Relaxed surfaces of K2Pd4P3 (I-4m2)

Miller indices refer to the conventional cell with roughly a = 4.3 Å, c = 19.6 Å. A slab's termination, or an adsorbate's site, needn't be the most stable one. Unless it was free, the lattice is the bulk crystal's, which may come from another functional.

A (001) slab (8 K, 12 P and 16 Pd atoms), relaxed in r2SCAN with the first 20 atoms held:
36
Lattice="4.2026 0 0 0 8.4052 0 0 0 34.9441" pbc="T T F"
K 0 0 12.766
K 0 4.203 12.766
Pd 2.101 2.101 14.074
Pd 2.101 6.304 14.074
P 2.101 0 15.119
P 2.101 4.203 15.119
Pd 0 0 16.164
Pd 0 4.203 16.164
K 2.101 2.101 17.472
K 2.101 6.304 17.472
P 0 0 18.624
P 0 4.203 18.624
Pd 2.101 0 19.976
Pd 0 2.101 19.954
Pd 2.101 4.203 19.976
Pd 0 6.304 19.954
P 0 0 21.306
P 0 4.203 21.306
K 2.101 2.101 22.458
K 2.101 6.304 22.458
K 0 0 7.711
P 2.101 2.105 9.142
P 2.101 6.3 9.142
Pd 2.101 4.203 10.214
Pd 2.101 0 10.259
Pd 0 2.162 10.251
Pd 0 6.243 10.251
P 2.101 2.105 11.587
P 2.101 6.3 11.587
Pd 0 0 23.789
Pd 0 4.203 24.034
P 0 2.011 24.916
P 0 6.394 24.916
Pd 2.101 2.858 25.375
Pd 2.101 5.547 25.375
K 2.101 0 26.684

A (001) slab (8 K, 12 P and 16 Pd atoms), relaxed in r2SCAN with the first 18 atoms held:
36
Lattice="4.2026 0 0 0 8.4052 0 0 0 33.7924" pbc="T T F"
Pd 0 0 12.922
Pd 0 4.203 12.922
P 0 2.101 13.967
P 0 6.304 13.967
Pd 2.101 2.101 15.013
Pd 2.101 6.304 15.013
K 0 0 16.32
K 0 4.203 16.32
P 2.101 2.101 17.472
P 2.101 6.304 17.472
Pd 2.101 0 18.802
Pd 0 2.101 18.824
Pd 2.101 4.203 18.802
Pd 0 6.304 18.824
P 2.101 2.101 20.155
P 2.101 6.304 20.155
K 0 0 21.306
K 0 4.203 21.306
P 4.199 0 8.049
P 4.199 4.202 8.049
Pd 2.098 0 9.026
Pd 4.198 2.101 9.035
Pd 2.098 4.203 9.026
Pd 4.201 6.304 9.033
P 4.201 0 10.435
P 4.201 4.203 10.435
K 2.1 2.101 11.578
K 2.1 6.304 11.579
Pd 2.103 2.101 22.647
Pd 2.101 6.304 22.892
P 2.101 0.101 23.811
P 2.101 4.102 23.811
Pd 0 4.958 24.225
Pd 0 7.65 24.225
K 0 2.101 25.519
K 2.101 6.304 26.379
